Relaxed structures: P63/mmc InGaO3(0001) on P63/mmc WS2(0001)

2 cells of InGaO3(0001) on 2 of WS2(0001), with [2-1-10] along [11-20]; the film is strained by −4.6% and −4.6% in the plane and +4.1% along its normal. The learned potential PET-MAD placed the film on the substrate, for up to three pairs of terminations. DFT then relaxed up to 6 Å on each side of the interface, with the rest of the substrate held and the rest of the film rigid, and the same atoms of each slab alone.

The interface (6 Ga, 6 In, 18 O, 16 S and 8 W atoms), relaxed in r2SCAN+rVV10:
54
Lattice="3.1674 0 0 0 5.4861 0 0 0 57.6" pbc="T T F"
S 1.585 0.913 6.907
S 0.001 3.656 6.907
W 3.167 1.827 8.469
W 1.583 4.57 8.469
S 1.584 0.914 10.031
S 0 3.657 10.031
S 0 1.829 13.084
S 1.584 4.572 13.084
W 1.584 0.914 14.645
W 0 3.657 14.645
S 0 1.829 16.207
S 1.584 4.572 16.207
S 1.584 0.914 19.293
S 0 3.657 19.293
W 0 1.829 20.855
W 1.584 4.572 20.855
S 1.584 0.914 22.417
S 0 3.657 22.417
S 3.159 0.016 25.473
S 1.575 2.749 25.48
W 3.159 1.84 27.044
W 1.575 4.583 27.029
S 3.158 0.001 28.588
S 1.575 2.764 28.602
O 1.574 0.86 31.102
Ga 3.156 0.829 31.922
O 2.609 2.007 33.442
O 0.714 5.003 33.355
In 2.406 3.942 34.387
In 0.947 1.208 34.739
O 0.886 3.109 35.647
O 2.496 0.227 35.732
Ga 2.485 0.296 37.691
O 0.901 1.21 37.692
Ga 0.901 3.039 37.691
O 2.485 3.954 37.692
O 2.484 0.294 39.687
O 0.9 3.037 39.687
In 0.901 1.207 40.822
In 2.485 3.95 40.822
O 2.485 2.121 41.956
O 0.901 4.864 41.956
O 0.9 1.209 43.953
Ga 2.483 2.123 43.954
O 2.483 3.952 43.953
Ga 0.899 4.866 43.954
O 0.898 4.892 45.902
O 2.483 2.105 45.994
In 2.482 3.976 46.965
In 0.899 1.18 47.203
O 2.483 0.211 48.215
O 0.897 3.116 48.239
Ga 0.889 3.823 49.938
O 2.473 3.909 50.734

The strained slab of P63/mmc InGaO3(0001) alone (6 Ga, 6 In and 18 O atoms), relaxed in r2SCAN+rVV10:
30
Lattice="3.1674 0 0 0 5.4861 0 0 0 33.6" pbc="T T F"
O 1.563 0.866 6.984
Ga 3.146 0.845 7.795
O 2.604 2.015 9.334
O 0.71 5.008 9.254
In 2.4 3.95 10.28
In 0.942 1.213 10.625
O 0.88 3.113 11.542
O 2.49 0.237 11.627
Ga 2.476 0.304 13.582
O 0.893 1.219 13.583
Ga 0.893 3.047 13.582
O 2.476 3.962 13.583
O 2.476 0.302 15.578
O 0.892 3.045 15.578
In 0.892 1.216 16.713
In 2.476 3.958 16.713
O 2.476 2.129 17.847
O 0.893 4.872 17.847
O 0.891 1.217 19.844
Ga 2.474 2.131 19.845
O 2.475 3.96 19.844
Ga 0.891 4.874 19.845
O 0.89 4.9 21.793
O 2.474 2.113 21.885
In 2.473 3.984 22.856
In 0.89 1.188 23.094
O 2.475 0.219 24.105
O 0.888 3.124 24.13
Ga 0.881 3.831 25.829
O 2.464 3.917 26.625
